Relaxed point defects in YTaO4 (C2/c)

Each is one defect in a periodic cell, named by the atoms that it adds and removes. Nearby atoms may have rearranged, and its site needn't be the most stable one. Unless it was free, the lattice is the bulk crystal's, which may come from another functional.

One interstitial Ru atom (O40RuTa10Y10, charge +2), loosely relaxed in r2SCAN:
61
Lattice="7.1906 5.4835 3.8354 7.1906 -5.4835 3.8354 3.0937 5.4835 -7.6791" pbc="T T T"
O 3.98 5.198 -6.528
O 5.554 3.166 -5.106
O 5.95 5.838 -4.915
Y 7.628 4.093 -4.791
Ta 4.139 4.337 -4.778
O 2.73 3.166 -4.448
O 10.87 7.837 -3.165
O 7.447 2.39 -3.143
O 11.278 5.198 -3.053
Ta 6.062 1.194 -2.912
Ta 9.462 6.625 -2.889
Y 9.509 1.47 -2.842
O 7.672 5.162 -2.743
O 11.576 2.353 -2.58
O 8.069 7.827 -2.559
O 4.589 2.261 -2.529
O 6.049 0.334 -1.152
O 9.295 3.208 -1.111
Y 11.449 4.11 -1.129
O 9.591 5.855 -1.12
Y 7.828 -1.465 -0.975
Ta 14.82 4.39 -0.955
Y 4.336 4.02 -0.927
Ta 7.797 4.44 -0.947
O 9.493 0.292 -0.84
O 2.573 0.371 -0.781
O 13.008 5.873 -0.818
O 6.116 5.817 -0.749
O 6.466 3.187 -0.613
O 13.432 3.193 -0.631
O 11.147 2.167 0.632
O 4.094 2.344 0.657
O 11.48 -0.402 0.839
O 4.493 -0.322 0.842
O 14.982 5.191 0.815
O 8.161 4.995 0.929
Ta 9.678 0.936 0.967
Ta 2.701 1.141 0.989
Y 6.137 1.434 0.959
Y 13.218 1.433 0.976
Ru 9.677 3.492 0.966
O 11.196 4.997 1.006
Y 9.676 6.946 0.967
O 7.874 -0.401 1.094
O 8.209 2.167 1.3
O 9.434 -2.317 2.545
O 12.89 3.187 2.545
O 5.924 3.195 2.559
O 9.861 0.292 2.774
Ta 8.024 -1.146 2.875
Ta 11.558 4.44 2.883
O 6.214 0.355 3.014
O 10.059 3.208 3.043
Y 7.905 4.113 3.063
O 6.61 -2.317 3.203
O 14.764 2.261 4.463
Ta 13.288 1.196 4.845
Y 9.845 1.47 4.775
O 11.563 -0.291 4.953
O 11.904 2.393 5.075
O 13.537 0.393 6.586

One interstitial Ru atom (O40RuTa10Y10, charge +4, atomic moments summing to 1.9 μB), loosely relaxed in r2SCAN:
61
Lattice="7.1906 5.4835 3.8354 7.1906 -5.4835 3.8354 3.0937 5.4835 -7.6791" pbc="T T T"
O 3.995 5.135 -6.595
O 5.536 3.096 -5.08
O 5.905 5.755 -4.975
Y 7.584 4.03 -4.817
Ta 4.108 4.296 -4.841
O 2.683 3.119 -4.543
O 7.412 2.345 -3.188
O 10.88 7.778 -3.211
O 11.298 5.087 -3.044
Ta 5.99 1.18 -2.92
Y 9.459 1.382 -2.887
Ta 9.458 6.606 -2.886
O 7.622 5.086 -2.728
O 4.57 2.334 -2.56
O 11.505 2.345 -2.585
O 8.036 7.778 -2.559
O 9.303 3.042 -1.182
O 6.081 0.418 -1.102
O 9.617 5.758 -1.143
Y 7.815 -1.46 -0.974
Y 4.318 3.986 -0.965
Y 11.334 4.029 -0.954
Ta 7.917 4.252 -1.014
O 9.441 0.285 -0.89
Ta 14.811 4.296 -0.933
O 2.553 0.419 -0.827
O 13.014 5.754 -0.797
O 13.383 3.096 -0.692
O 6.423 3.226 -0.618
O 4.063 2.334 0.632
Y 13.293 1.339 0.741
O 7.861 5.145 0.739
O 11.36 -0.397 0.753
O 14.923 5.135 0.822
O 4.517 -0.226 0.887
Ta 9.562 0.993 0.869
O 11.13 2.191 0.877
Y 9.663 6.983 0.887
Ta 2.642 1.18 0.992
Y 6.161 1.499 1.02
O 11.308 5.26 1.019
O 7.966 -0.338 1.167
O 8.312 2.292 1.309
O 9.402 -2.256 2.523
O 5.951 3.119 2.613
O 12.806 3.354 2.591
O 10.073 0.547 2.808
Ta 7.908 -1.23 2.921
O 12.946 0.544 2.933
Ru 11.509 1.938 2.872
Y 8.008 4.023 2.881
Ta 11.506 4.816 2.871
O 6.208 0.275 3.05
O 6.523 -2.44 3.09
O 10.208 3.355 3.15
O 14.701 2.293 4.434
Ta 13.453 0.99 4.871
O 11.885 2.191 4.866
O 11.654 -0.397 4.988
Y 9.721 1.34 5.002
O 13.574 0.285 6.631

One interstitial Ru atom (O40RuTa10Y10), loosely relaxed in r2SCAN:
61
Lattice="7.1906 5.4835 3.8354 7.1906 -5.4835 3.8354 3.0937 5.4835 -7.6791" pbc="T T T"
O 3.958 5.141 -6.621
O 5.488 3.162 -5.066
O 5.91 5.792 -4.995
Y 7.592 4.052 -4.766
Ta 4.067 4.348 -4.838
O 2.689 3.133 -4.467
O 10.852 7.832 -3.179
O 7.346 2.318 -3.143
O 11.29 5.178 -3.021
Y 9.46 1.418 -2.885
Ta 9.458 6.635 -2.886
Ta 5.965 1.11 -2.85
O 7.624 5.179 -2.75
O 11.571 2.32 -2.633
O 8.063 7.832 -2.593
O 4.532 2.255 -2.511
O 9.21 3.203 -1.369
O 6.119 0.334 -1.074
O 9.61 5.836 -1.119
Y 4.317 3.987 -0.964
Y 11.326 4.052 -1.007
Ta 7.831 4.359 -1.007
Y 7.836 -1.436 -0.931
O 2.516 0.334 -0.854
O 9.509 0.298 -0.854
Ta 14.853 4.346 -0.933
O 13.007 5.791 -0.776
O 13.431 3.161 -0.707
O 6.423 3.196 -0.612
O 11.07 2.283 0.261
O 4.102 2.256 0.583
O 4.498 -0.375 0.835
O 11.448 -0.414 0.772
Y 13.195 1.441 0.768
O 14.961 5.141 0.848
O 7.909 5.157 0.767
Ta 2.669 1.11 0.922
Ta 9.763 1.095 0.947
Y 9.607 6.92 0.942
Y 6.219 1.437 0.966
O 7.915 -0.326 1.141
O 11.325 5.106 1.071
O 8.351 2.294 1.291
O 9.404 -2.286 2.516
O 5.947 3.134 2.537
O 12.984 3.212 2.511
O 9.96 0.394 2.828
Y 7.989 4.046 2.838
Ta 7.995 -1.125 2.913
O 13.056 0.393 2.917
Ru 11.508 1.827 2.874
Ta 11.508 4.419 2.871
O 6.212 0.352 3.026
O 10.031 3.211 3.233
O 6.614 -2.283 3.27
O 14.667 2.294 4.451
Ta 13.256 1.094 4.797
O 11.567 -0.413 4.972
Y 9.815 1.44 4.976
O 11.944 2.286 5.469
O 13.506 0.301 6.597

One interstitial Ru atom (O40RuTa10Y10, charge -2), loosely relaxed in r2SCAN:
61
Lattice="7.1906 5.4835 3.8354 7.1906 -5.4835 3.8354 3.0937 5.4835 -7.6791" pbc="T T T"
O 3.986 5.194 -6.518
O 5.502 3.142 -5.055
O 5.999 5.765 -4.908
Y 7.638 4.05 -4.766
Ta 4.129 4.357 -4.769
O 2.71 3.199 -4.419
O 7.349 2.278 -3.253
O 10.834 7.811 -3.157
O 4.305 5.043 -2.987
O 11.275 5.168 -3.042
Ta 5.983 1.1 -2.903
Y 9.496 1.432 -2.914
Ta 9.455 6.579 -2.856
O 11.634 2.319 -2.658
O 7.75 5.183 -2.674
O 4.573 2.248 -2.487
O 8.103 7.834 -2.529
O 9.263 3.177 -1.682
O 6.09 0.322 -1.112
O 9.688 5.881 -1.068
Y 7.81 -1.41 -0.962
Y 11.307 3.945 -1.033
Ta 14.803 4.393 -0.983
O 9.425 0.346 -0.865
Y 4.392 4.043 -0.94
O 2.541 0.423 -0.772
Ta 8.034 4.342 -0.822
O 12.969 5.787 -0.816
O 13.466 3.144 -0.678
O 6.55 3.207 -0.531
O 11.333 1.974 0.182
O 4.133 2.322 0.605
O 14.934 5.135 0.821
O 4.517 -0.314 0.882
Ta 9.778 1.098 0.93
O 7.827 5.395 0.892
Ta 2.756 1.118 1
Y 6.202 1.438 0.965
Y 13.255 1.4 0.955
Y 9.625 6.961 0.984
O 7.846 -0.328 1.091
O 11.241 5.069 1.059
Ru 9.692 3.602 1.279
O 8.242 2.205 1.456
O 9.459 -2.254 2.495
O 5.898 3.186 2.517
O 12.885 3.163 2.492
O 9.901 0.366 2.75
Ta 8.048 -1.086 2.853
Ta 11.508 4.365 2.9
O 6.217 0.358 3.019
O 13.085 0.403 3.014
Y 7.895 4.12 3.017
O 6.663 -2.293 3.16
O 10.092 3.221 3.519
O 14.71 2.411 4.425
Ta 13.351 1.157 4.755
Y 9.848 1.44 4.815
O 11.505 -0.337 4.927
O 11.939 2.32 5.221
O 13.424 0.371 6.591

One interstitial Ru atom (O40RuTa10Y10, charge -1, atomic moments summing to 1 μB), loosely relaxed in r2SCAN:
61
Lattice="7.1906 5.4835 3.8354 7.1906 -5.4835 3.8354 3.0937 5.4835 -7.6791" pbc="T T T"
O 3.94 5.163 -6.615
O 5.485 3.165 -5.054
O 5.916 5.789 -4.995
Y 7.611 4.054 -4.773
Ta 4.063 4.35 -4.84
O 2.685 3.143 -4.452
O 7.341 2.308 -3.165
O 10.832 7.833 -3.157
O 11.286 5.185 -3.008
Ta 5.96 1.104 -2.853
Y 9.456 1.438 -2.894
Ta 9.463 6.606 -2.875
O 7.689 5.161 -2.77
O 11.574 2.329 -2.616
O 8.074 7.812 -2.575
O 4.534 2.257 -2.507
O 9.202 3.205 -1.385
O 6.13 0.333 -1.084
O 9.618 5.835 -1.098
Y 7.822 -1.441 -0.951
Y 4.342 3.99 -0.971
Y 11.308 4.053 -0.992
Ta 7.805 4.372 -0.966
Ta 14.835 4.36 -0.953
O 9.503 0.305 -0.866
O 6.055 5.691 -0.903
O 2.511 0.377 -0.839
O 13 5.795 -0.783
O 13.428 3.157 -0.7
O 6.451 3.126 -0.603
O 11.063 2.288 0.292
O 4.103 2.272 0.586
O 4.537 -0.357 0.845
O 11.458 -0.42 0.769
Y 13.219 1.415 0.79
O 7.974 5.131 0.81
O 14.961 5.136 0.835
Ta 2.673 1.127 0.933
Ta 9.736 1.089 0.946
Y 6.215 1.426 0.961
Y 9.599 6.922 0.951
O 7.898 -0.338 1.115
O 11.295 5.114 1.081
O 8.343 2.292 1.332
O 12.98 3.244 2.433
O 9.408 -2.291 2.51
O 5.924 3.139 2.532
O 9.904 0.348 2.8
Ru 11.489 1.856 2.77
Ta 8.023 -1.098 2.904
Y 7.964 4.061 2.864
Ta 11.48 4.407 2.884
O 6.241 0.359 3.016
O 6.643 -2.267 3.27
O 9.958 3.319 3.404
O 14.65 2.279 4.405
Ta 13.217 1.097 4.741
O 11.53 -0.412 4.947
Y 9.84 1.471 4.937
O 11.947 2.298 5.48
O 13.469 0.309 6.567

One interstitial Ru atom (O40RuTa10Y10, charge +1, atomic moments summing to 1 μB), loosely relaxed in r2SCAN:
61
Lattice="7.1906 5.4835 3.8354 7.1906 -5.4835 3.8354 3.0937 5.4835 -7.6791" pbc="T T T"
O 3.947 5.129 -6.606
O 5.495 3.145 -5.082
O 5.915 5.778 -4.987
Y 7.588 4.02 -4.808
Ta 4.088 4.353 -4.823
O 2.705 3.143 -4.473
O 7.366 2.309 -3.186
O 10.845 7.792 -3.203
O 11.276 5.127 -3.023
Ta 5.964 1.124 -2.859
Y 9.459 1.403 -2.886
Ta 9.459 6.592 -2.886
O 7.642 5.127 -2.75
O 11.552 2.309 -2.585
O 8.072 7.791 -2.568
O 4.55 2.29 -2.527
O 9.242 3.139 -1.304
O 6.127 0.367 -1.083
O 9.621 5.799 -1.113
Y 4.317 4.005 -0.965
Y 11.331 4.02 -0.964
Ta 7.864 4.321 -1.004
Y 7.849 -1.436 -0.945
Ta 14.831 4.353 -0.95
O 9.507 0.318 -0.844
O 2.507 0.367 -0.845
O 13.003 5.778 -0.785
O 13.424 3.145 -0.691
O 6.42 3.206 -0.623
O 11.088 2.304 0.534
O 4.083 2.29 0.599
O 11.437 -0.377 0.786
O 4.494 -0.33 0.833
Y 13.252 1.408 0.772
O 14.972 5.13 0.833
O 7.897 5.153 0.763
Ta 2.669 1.124 0.931
Y 9.641 6.93 0.937
Ta 9.68 1.075 0.951
Y 6.184 1.447 0.97
O 7.928 -0.331 1.143
O 11.331 5.153 1.074
O 8.307 2.295 1.288
O 9.405 -2.277 2.528
O 5.93 3.144 2.543
O 12.988 3.264 2.526
O 9.96 0.434 2.824
Ta 7.962 -1.162 2.91
O 13.056 0.434 2.918
Ru 11.508 1.892 2.871
Y 7.976 4.048 2.852
Ta 11.508 4.47 2.871
O 6.203 0.315 3.021
O 6.585 -2.344 3.21
O 10.027 3.263 3.215
O 14.707 2.296 4.454
Ta 13.334 1.075 4.791
O 11.577 -0.378 4.956
Y 9.763 1.408 4.97
O 11.926 2.303 5.209
O 13.508 0.318 6.586

One interstitial Ru atom (O40RuTa10Y10, charge +3, atomic moments summing to 1 μB), loosely relaxed in r2SCAN:
61
Lattice="7.1906 5.4835 3.8354 7.1906 -5.4835 3.8354 3.0937 5.4835 -7.6791" pbc="T T T"
O 3.981 5.129 -6.6
O 5.521 3.105 -5.087
O 5.908 5.754 -4.979
Y 7.589 4.013 -4.835
Ta 4.102 4.311 -4.836
O 2.686 3.127 -4.524
O 7.402 2.33 -3.206
O 10.875 7.775 -3.216
O 11.278 5.087 -3.025
Ta 5.979 1.173 -2.912
Y 9.459 1.383 -2.886
Ta 9.459 6.6 -2.886
O 7.641 5.086 -2.747
O 4.564 2.333 -2.558
O 11.515 2.329 -2.566
O 8.042 7.775 -2.555
O 9.283 3.072 -1.217
O 6.084 0.411 -1.103
O 9.617 5.773 -1.13
Y 7.82 -1.451 -0.959
Y 4.317 3.992 -0.965
Ta 7.905 4.28 -1.011
O 9.468 0.294 -0.867
Y 11.331 4.013 -0.937
Ta 14.818 4.312 -0.937
O 2.55 0.411 -0.826
O 13.011 5.754 -0.794
O 13.399 3.105 -0.686
O 6.426 3.22 -0.623
O 4.069 2.333 0.63
O 11.39 -0.393 0.768
Y 13.277 1.339 0.757
O 11.13 2.23 0.801
O 7.885 5.142 0.753
O 14.937 5.13 0.828
O 4.51 -0.23 0.874
Ta 9.615 1.014 0.91
Y 9.646 6.972 0.902
Ta 2.654 1.173 0.984
Y 6.179 1.488 1.005
O 11.315 5.254 1.032
O 7.939 -0.342 1.153
O 8.316 2.285 1.311
O 9.4 -2.263 2.529
O 5.948 3.127 2.594
O 12.837 3.339 2.611
O 10.009 0.499 2.824
Ta 7.922 -1.203 2.917
O 13.007 0.5 2.917
Ru 11.508 1.92 2.871
Y 8.004 4.032 2.866
Ta 11.507 4.754 2.871
O 6.208 0.29 3.038
O 6.543 -2.411 3.123
O 10.178 3.339 3.131
O 14.699 2.285 4.433
Ta 13.4 1.013 4.832
O 11.885 2.23 4.942
O 11.626 -0.393 4.974
Y 9.737 1.339 4.984
O 13.547 0.294 6.609

One interstitial Na atom (NaO40Ta10Y10, charge -1), loosely relaxed in r2SCAN:
61
Lattice="7.1906 5.4835 3.8354 7.1906 -5.4835 3.8354 3.0937 5.4835 -7.6791" pbc="T T T"
O 4.059 5.177 -6.615
O 5.538 3.206 -5.126
O 5.965 5.838 -4.969
Y 7.731 4.033 -4.859
Ta 4.107 4.407 -4.787
O 2.738 3.163 -4.499
O 7.4 2.335 -3.272
O 10.836 7.835 -3.209
O 11.141 5.205 -2.96
Ta 5.98 1.18 -2.928
Y 9.507 1.516 -2.923
Ta 9.469 6.581 -2.906
O 7.637 5.139 -2.78
O 4.577 2.347 -2.571
O 8.051 7.793 -2.57
O 11.573 2.346 -2.542
O 9.161 3.171 -1.285
O 6.075 0.429 -1.155
O 9.523 5.829 -1.08
Y 7.814 -1.43 -1.027
Ta 7.81 4.424 -0.98
Ta 14.812 4.373 -0.964
O 9.577 0.264 -0.925
O 2.534 0.425 -0.861
Y 4.314 4.03 -0.95
Y 11.244 3.973 -0.905
O 12.969 5.816 -0.823
O 6.025 5.882 -0.818
O 13.391 3.189 -0.662
O 6.418 3.217 -0.632
O 11.03 2.203 0.625
O 4.055 2.35 0.606
O 11.519 -0.378 0.83
O 4.495 -0.253 0.812
Y 13.203 1.447 0.786
O 7.95 5.144 0.844
O 14.945 5.183 0.796
O 7.623 -0.338 0.93
Y 6.162 1.485 0.936
Y 9.667 6.973 0.913
Ta 9.429 0.943 0.957
Ta 2.664 1.136 0.952
O 11.291 5.215 1.035
O 8.229 2.301 1.417
O 9.442 -2.264 2.418
O 12.874 3.31 2.458
O 5.921 3.197 2.551
Ta 8.174 -0.939 2.792
Na 11.481 1.715 2.789
Ta 11.506 4.549 2.842
O 9.901 0.36 2.902
Y 8.035 4.053 2.893
O 6.165 0.412 2.99
O 6.681 -2.258 3.16
O 10.149 3.314 3.282
O 14.765 2.307 4.384
Ta 13.43 1.11 4.848
Y 9.744 1.451 4.939
O 11.597 -0.336 4.96
O 11.955 2.259 5.056
O 13.56 0.342 6.623

One interstitial Na atom (NaO40Ta10Y10, atomic moments summing to 0.8 μB), loosely relaxed in r2SCAN:
61
Lattice="7.1906 5.4835 3.8354 7.1906 -5.4835 3.8354 3.0937 5.4835 -7.6791" pbc="T T T"
O 3.919 5.173 -6.55
O 5.513 3.183 -5.133
O 5.843 5.833 -4.912
Y 7.593 4.052 -4.785
Ta 4.124 4.378 -4.788
O 2.725 3.179 -4.44
O 7.33 2.318 -3.21
O 10.865 7.812 -3.169
O 11.299 5.176 -3.017
Ta 9.455 6.619 -2.862
Ta 5.933 1.079 -2.841
Y 9.419 1.485 -2.831
O 7.623 5.177 -2.776
O 4.574 2.319 -2.465
O 11.554 2.325 -2.547
O 8.063 7.805 -2.545
O 9.21 3.258 -1.238
Y 11.425 4.068 -1.086
O 9.61 5.847 -1.094
O 6.206 0.347 -1.028
Ta 7.746 4.42 -0.998
Y 7.794 -1.462 -0.949
Y 4.314 4.035 -0.924
Ta 14.804 4.414 -0.944
O 13.079 5.816 -0.858
O 9.467 0.301 -0.823
O 2.485 0.365 -0.823
O 6.025 5.839 -0.829
O 6.419 3.188 -0.59
O 13.43 3.18 -0.631
O 11.017 2.227 0.561
O 4.063 2.344 0.644
O 11.443 -0.372 0.849
O 7.955 5.122 0.828
O 14.986 5.148 0.839
O 4.434 -0.24 0.924
Y 13.135 1.462 0.948
Ta 9.659 0.983 0.98
Ta 2.689 1.115 0.95
Y 6.17 1.462 1.002
Na 9.694 3.837 1.024
Y 9.686 6.985 0.968
O 7.875 -0.374 1.128
O 11.384 5.174 1.053
O 8.297 2.232 1.372
O 12.922 3.16 2.462
O 9.406 -2.309 2.562
O 5.921 3.201 2.563
O 9.861 0.303 2.785
Ta 8.006 -1.128 2.91
Ta 11.631 4.445 2.942
O 6.232 0.351 3.041
Y 7.94 4.061 3.044
O 10.12 3.246 3.244
O 6.594 -2.291 3.26
O 14.762 2.3 4.474
Ta 13.36 1.113 4.813
Y 9.902 1.501 4.771
O 11.611 -0.311 4.932
O 11.994 2.349 5.121
O 13.526 0.373 6.611

One interstitial Na atom (NaO96Ta24Y24, charge +1), relaxed in r2SCAN:
145
Lattice="0.6019 -5.4835 11.5162 -6.9899 10.9671 0.0033 -6.9899 -10.9671 0.0033" pbc="T T T"
O -6.415 -3.176 0.619
O -9.91 2.314 0.633
O -2.922 2.301 0.633
O -6.419 7.78 0.646
O -5.999 -5.823 0.82
O -2.502 -0.352 0.818
O -5.997 5.134 0.826
O -9.462 -0.318 0.876
Y -7.821 -9.513 0.977
Ta -7.817 -4.36 0.953
Y -11.302 -4.036 0.957
Y -4.324 -4.048 0.964
Ta -11.311 1.135 0.974
Ta -4.323 1.111 0.963
Y -7.809 1.451 0.985
Ta -7.827 6.579 0.963
O -9.634 -5.823 1.095
O -13.146 -0.33 1.139
O -6.135 -0.338 1.105
O -9.629 5.137 1.106
O -5.722 -8.652 1.304
O -9.217 -3.161 1.283
O -2.221 -3.186 1.299
O -5.711 2.31 1.303
O -8.062 -7.785 2.538
O -11.556 -2.3 2.54
O -4.569 -2.303 2.536
O -8.059 3.176 2.551
O -7.645 -5.132 2.728
O -11.149 0.347 2.749
O -4.145 0.351 2.743
O -7.651 5.821 2.737
Y -5.965 -6.924 2.88
Ta -9.462 -6.596 2.86
Y -9.459 -1.437 2.904
Y -2.477 -1.445 2.878
Ta -12.955 -1.121 2.911
Ta -5.965 -1.114 2.882
Y -5.963 4.041 2.87
Ta -9.462 4.361 2.886
O -7.784 -10.628 3.032
O -11.269 -5.125 3.018
O -4.29 -5.144 3.025
O -7.774 0.35 3.038
O -3.871 -7.794 3.224
O -7.366 -2.303 3.218
O -0.378 -2.306 3.226
O -3.868 3.191 3.232
O -6.218 -8.669 4.461
O -9.707 -3.166 4.464
O -2.723 -3.177 4.46
O -6.207 2.322 4.487
O -9.272 -5.807 4.634
O -5.797 -11.312 4.677
O -2.302 -5.828 4.658
O -5.794 -0.34 4.657
Ta -7.606 -9.867 4.806
Ta -4.113 -4.374 4.799
Ta -11.107 -4.348 4.798
Y -7.606 -4.028 4.785
Ta -7.604 1.12 4.813
Y -11.103 1.438 4.807
Y -4.125 1.444 4.806
Y -7.618 6.932 4.786
O -5.94 -5.837 4.944
O -2.439 -0.352 4.934
O -5.96 5.167 4.894
O -9.428 -0.338 4.951
O -9.011 -8.667 5.124
O -12.506 -3.164 5.134
O -5.516 -3.187 5.132
O -9.009 2.305 5.146
O -4.361 -7.805 6.381
O -7.868 -2.315 6.38
O -0.864 -2.328 6.373
O -4.367 3.24 6.423
O -7.455 -10.644 6.585
Y -9.153 -6.917 6.573
O -3.956 -5.161 6.577
O -10.944 -5.129 6.574
O -7.434 0.333 6.587
Y -5.766 -12.413 6.729
Y -2.28 -6.94 6.72
Ta -5.744 -6.606 6.719
Y -5.77 -1.472 6.704
Ta -2.274 -1.157 6.693
Ta -9.257 -1.117 6.724
Ta -5.835 4.397 6.658
O -4.114 0.277 6.827
O -7.583 -5.149 6.853
O -11.077 0.337 6.871
O -7.577 5.817 6.851
O -3.668 -2.348 7.048
O -7.149 -7.803 7.052
O -10.66 -2.303 7.07
O -7.168 3.161 7.052
O -9.542 -8.768 8.249
O -13.007 -3.197 8.303
O -6.017 -3.199 8.298
O -9.503 2.297 8.306
O -5.602 -5.836 8.503
O -9.08 -0.35 8.503
O -2.127 -0.403 8.489
O -5.621 5.1 8.49
Ta -3.917 -9.851 8.642
Y -7.419 -9.543 8.636
Ta -7.411 -4.385 8.638
Ta -0.423 -4.387 8.642
Y -3.918 -4.059 8.638
Y -10.907 -3.997 8.645
Ta -3.917 0.949 8.638
Y -7.405 1.423 8.646
Na -10.908 -7.178 8.652
O -5.745 -11.317 8.783
O -9.205 -5.865 8.796
O -2.233 -5.837 8.776
O -5.708 -0.404 8.788
O -5.322 -8.669 8.976
O -8.808 -3.195 8.984
O -1.816 -3.201 8.98
O -5.284 2.196 9.033
O -7.656 -7.806 10.231
O -11.155 -2.302 10.219
O -4.166 -2.348 10.229
O -7.678 3.164 10.231
O -3.747 -10.629 10.416
O -0.252 -5.15 10.428
O -7.247 -5.148 10.433
O -3.719 0.277 10.448
Ta -5.568 -12.083 10.563
Y -5.554 -6.937 10.559
Ta -8.986 -6.569 10.629
Ta -2.093 -6.607 10.559
Y -2.064 -1.473 10.567
Y -9.059 -1.445 10.564
Ta -5.56 -1.158 10.583
O -7.387 -10.631 10.696
O -3.878 -5.159 10.7
O -10.874 -5.131 10.715
O -7.373 0.322 10.698
Y -5.675 4.047 10.715
O -6.958 -13.282 10.902
O -3.475 -7.805 10.898
O -10.456 -7.726 10.862
O -6.969 -2.328 10.909

One interstitial Li atom (LiO40Ta10Y10, charge -1), loosely relaxed in r2SCAN:
61
Lattice="7.1906 5.4835 3.8354 7.1906 -5.4835 3.8354 3.0937 5.4835 -7.6791" pbc="T T T"
O 3.929 5.154 -6.549
O 5.496 3.166 -5.139
O 5.843 5.819 -4.886
Ta 4.123 4.383 -4.791
Y 7.56 4.004 -4.739
O 2.736 3.169 -4.443
O 7.287 2.248 -3.168
O 10.878 7.813 -3.212
O 11.293 5.179 -3.036
Ta 9.455 6.636 -2.896
Ta 5.768 0.946 -2.811
Y 9.338 1.47 -2.839
O 7.621 5.161 -2.757
O 11.532 2.31 -2.556
O 8.053 7.803 -2.552
O 4.519 2.271 -2.414
O 9.228 3.231 -1.245
Y 11.384 4.062 -1.093
O 9.59 5.861 -1.146
Ta 7.796 4.4 -0.971
Ta 14.789 4.394 -0.951
Y 7.832 -1.44 -0.942
O 6.358 0.382 -0.931
Y 4.324 4.035 -0.919
O 13.079 5.764 -0.885
O 9.497 0.298 -0.819
O 2.476 0.451 -0.798
O 6.046 5.864 -0.819
O 13.419 3.146 -0.643
O 6.42 3.23 -0.541
O 11.013 2.259 0.573
O 4.069 2.366 0.668
O 8.049 5.105 0.838
O 15.011 5.08 0.827
O 11.449 -0.369 0.858
O 4.42 -0.235 0.918
O 11.125 5.072 0.937
Ta 9.665 0.998 0.982
Ta 2.692 1.132 0.978
Y 6.187 1.48 1.018
Y 13.138 1.462 0.96
Y 9.647 6.935 0.951
O 7.909 -0.344 1.152
Li 9.872 3.626 1.173
O 8.353 2.304 1.324
O 12.948 3.234 2.437
O 9.407 -2.289 2.558
O 5.941 3.211 2.561
O 9.879 0.333 2.786
Ta 7.995 -1.141 2.917
Ta 11.75 4.604 2.858
O 6.214 0.34 3.03
Y 8.006 4.095 2.998
O 10.139 3.337 3.127
O 6.576 -2.303 3.253
O 14.748 2.315 4.475
Y 9.909 1.537 4.738
Ta 13.346 1.122 4.821
O 11.63 -0.304 4.918
O 11.983 2.356 5.112
O 13.542 0.38 6.597
